Relaxed point defects in NiCo3Si4 (P21)

Each is one defect in a periodic cell, named by the atoms that it adds and removes. Nearby atoms may have rearranged, and its site needn't be the most stable one. Unless it was free, the lattice is the bulk crystal's, which may come from another functional.

As in place of one Co atom (AsCo29Ni10Si40), relaxed in r2SCAN:
80
Lattice="-0.0186 4.4023 8.7956 8.8013 0 -4.401 0.0093 8.8046 -4.3978" pbc="T T T"
Si 8.15 8.143 -6.21
Co 7.248 5.97 -6.146
Co 5.062 5.033 -4.871
Co 5.001 9.451 -4.878
Si 5.907 7.279 -4.812
Co 8.126 2.876 -3.988
Si 7.293 5.091 -3.994
Co 8.12 7.309 -3.969
Si 2.866 9.474 -3.977
Si 7.104 9.501 -3.983
Co 3.764 7.235 -3.926
Si 5.087 1.508 -2.652
Co 1.574 3.747 -2.647
Ni 5.954 3.733 -2.65
Si 0.658 5.903 -2.61
Si 5.112 5.889 -2.643
Co 1.553 8.123 -2.629
Ni 5.902 8.121 -2.607
Si 5.065 10.308 -2.626
Ni 2.847 1.543 -1.766
Co 7.223 1.555 -1.803
Si 3.706 3.684 -1.773
Si 8.156 3.692 -1.795
Ni 2.893 5.895 -1.779
Co 7.239 5.952 -1.764
Si 8.124 8.141 -1.797
Co 7.204 10.374 -1.751
Si 3.663 8.104 -1.743
Ni 2.806 10.342 -1.725
Co 0.654 0.663 -0.49
Co 0.652 5.028 -0.452
Co 5.049 5.018 -0.475
Co 5.084 9.425 -0.479
Si 1.505 2.88 -0.424
Si 5.914 2.867 -0.433
Si 1.517 7.141 -0.435
Si 5.92 7.249 -0.409
Si 5.923 11.692 -0.415
As 0.711 9.572 -0.196
Co 8.174 2.788 0.436
Si 2.882 5.047 0.405
Si 7.291 5.079 0.385
Co 8.13 7.273 0.436
Si 7.285 9.498 0.417
Co 8.139 11.664 0.438
Co 3.749 2.832 0.459
Co 3.754 7.219 0.467
Si 3.104 9.467 0.521
Co 3.773 11.668 0.465
Si 0.63 1.486 1.663
Co 1.556 3.741 1.745
Ni 5.94 3.744 1.728
Ni 5.936 8.142 1.745
Co 1.544 8.219 1.676
Ni 5.931 12.56 1.744
Si 0.634 5.932 1.759
Si 5.085 5.897 1.753
Si 5.131 10.332 1.776
Si 0.629 10.48 2.059
Si 3.708 3.707 2.607
Si 8.1 3.751 2.604
Ni 2.828 5.952 2.626
Co 7.211 5.96 2.61
Si 3.694 8.095 2.637
Si 8.123 8.124 2.592
Si 3.691 12.519 2.629
Ni 2.881 10.353 2.672
Co 5.023 5.045 3.912
Co 0.634 5.117 3.92
Si 1.603 3.101 3.975
Si 1.496 7.305 3.973
Si 5.907 7.274 3.972
Co 0.648 9.441 3.992
Si 1.527 11.715 4.023
Si 2.875 5.111 4.812
Si 7.261 5.091 4.766
Co 3.745 7.242 4.844
Si 2.883 9.464 4.813
Co 1.552 3.79 6.169
Si 0.638 5.94 6.167

As in place of one Ni atom (AsCo30Ni9Si40), relaxed in r2SCAN:
80
Lattice="-0.0186 4.4023 8.7956 8.8013 0 -4.401 0.0093 8.8046 -4.3978" pbc="T T T"
Ni 5.965 8.149 -7.046
Co 7.243 5.97 -6.163
Si 8.161 8.135 -6.182
Co 5.052 5.044 -4.869
Co 5.07 9.437 -4.891
Si 5.937 7.273 -4.817
Si 2.88 9.379 -4.182
Co 8.109 2.897 -3.967
Si 7.299 5.108 -3.995
Co 8.147 7.278 -3.954
Si 7.328 9.486 -4.003
Co 3.773 7.213 -3.946
Si 5.302 10.318 -2.743
Si 5.106 1.512 -2.645
Co 1.563 3.754 -2.629
Ni 5.945 3.751 -2.645
Si 0.659 5.938 -2.608
Si 5.119 5.88 -2.648
Ni 5.981 8.12 -2.647
Co 1.616 8.212 -2.63
As 2.958 10.196 -1.851
Ni 2.846 1.569 -1.799
Co 7.211 1.569 -1.753
Si 3.699 3.699 -1.75
Si 8.119 3.742 -1.778
Si 8.149 8.126 -1.776
Ni 2.824 5.889 -1.747
Co 7.236 5.965 -1.749
Si 3.814 7.887 -1.748
Co 7.269 10.37 -1.729
Co 5.029 5.043 -0.469
Co 0.66 5.084 -0.452
Co 4.986 9.449 -0.508
Co 0.646 0.675 -0.447
Si 1.501 2.891 -0.386
Si 5.92 2.899 -0.423
Si 1.522 7.313 -0.402
Si 5.932 7.274 -0.394
Co 0.688 9.488 -0.429
Si 5.905 11.686 -0.423
Si 2.867 5.071 0.427
Si 7.285 5.104 0.413
Si 7.282 9.506 0.413
Co 3.761 2.814 0.514
Co 8.13 2.873 0.461
Co 3.763 7.235 0.488
Co 8.125 7.284 0.461
Si 2.883 9.479 0.55
Co 3.762 11.677 0.466
Co 8.128 11.677 0.457
Si 0.528 1.546 1.78
Co 1.522 3.775 1.76
Ni 5.938 3.763 1.758
Si 0.642 5.94 1.786
Si 5.095 5.918 1.768
Co 1.547 8.152 1.786
Ni 5.938 8.16 1.756
Si 0.656 10.34 1.804
Si 5.095 10.32 1.761
Si 8.133 3.739 2.616
Si 3.666 3.814 2.645
Co 7.222 5.973 2.642
Si 3.692 8.116 2.65
Si 8.129 8.141 2.615
Si 3.712 12.506 2.608
Ni 2.827 5.984 2.651
Ni 2.842 10.364 2.68
Co 5.043 5.067 3.936
Si 1.49 2.925 3.998
Co 0.635 5.086 3.95
Si 1.485 7.305 4.008
Si 5.904 7.29 3.983
Co 0.647 9.476 3.963
Si 1.477 11.695 3.996
Si 2.858 5.099 4.807
Si 7.268 5.103 4.8
Si 2.863 9.463 4.817
Co 3.747 7.25 4.869
Co 1.551 3.778 6.158
Si 0.628 5.936 6.185

As in place of one Si atom (AsCo30Ni10Si39), relaxed in r2SCAN:
80
Lattice="-0.0186 4.4023 8.7956 8.8013 0 -4.401 0.0093 8.8046 -4.3978" pbc="T T T"
Ni 5.96 8.151 -7.042
Co 7.239 5.969 -6.153
Si 8.149 8.129 -6.183
Co 5.045 5.039 -4.873
Co 5.05 9.437 -4.873
Si 5.925 7.277 -4.808
Si 7.293 5.103 -3.997
Si 2.888 9.472 -3.995
Si 7.297 9.497 -3.994
Co 8.142 2.874 -3.949
Co 3.762 7.235 -3.932
Co 8.144 7.274 -3.947
Ni 5.932 3.753 -2.652
Si 5.109 1.506 -2.633
Co 1.57 3.765 -2.643
Si 0.659 5.928 -2.609
Si 5.099 5.909 -2.636
Ni 5.949 8.148 -2.645
Co 1.57 8.163 -2.649
Si 5.109 10.303 -2.638
Co 7.238 1.567 -1.757
Si 3.694 3.711 -1.764
Si 8.096 3.755 -1.811
Ni 2.851 5.948 -1.755
Co 7.225 5.97 -1.76
Si 3.7 8.099 -1.768
Si 8.135 8.125 -1.782
Ni 2.872 10.333 -1.774
Ni 2.857 1.553 -1.748
Co 7.226 10.362 -1.748
Co 0.656 0.661 -0.464
Co 5.038 5.034 -0.473
Co 0.657 5.071 -0.454
Co 5.041 9.431 -0.472
Co 0.662 9.464 -0.453
Si 1.501 2.896 -0.41
Si 5.913 2.872 -0.416
Si 1.504 7.296 -0.409
Si 5.918 7.274 -0.408
Si 5.917 11.677 -0.408
Si 2.873 5.072 0.407
Si 7.285 5.106 0.406
Si 2.907 9.433 0.417
Si 7.286 9.499 0.413
Co 3.758 2.831 0.464
Co 8.116 2.869 0.459
Co 3.759 7.223 0.471
Co 8.134 7.272 0.455
Co 3.765 11.638 0.466
Co 8.134 11.673 0.453
Si 0.64 1.494 1.743
Ni 5.951 3.746 1.747
Co 1.556 3.762 1.743
Si 0.653 5.932 1.781
Si 5.1 5.906 1.765
Co 1.557 8.166 1.756
Ni 5.939 8.15 1.754
Si 0.627 10.309 1.827
Si 5.095 10.31 1.763
Si 3.729 3.714 2.598
Si 8.125 3.724 2.616
Ni 2.844 5.94 2.645
Co 7.222 5.968 2.646
Si 3.689 8.101 2.635
Si 8.129 8.132 2.612
Ni 2.84 10.347 2.634
Si 3.692 12.506 2.632
Co 5.028 5.035 3.929
Co 0.643 5.088 3.942
As 1.492 2.899 3.991
Si 1.498 7.303 3.99
Si 5.907 7.28 3.985
Co 0.644 9.465 3.96
Si 1.495 11.693 3.993
Si 2.887 5.121 4.831
Si 7.276 5.097 4.8
Si 2.865 9.481 4.805
Co 3.752 7.252 4.871
Co 1.554 3.773 6.167
Si 0.643 5.934 6.187
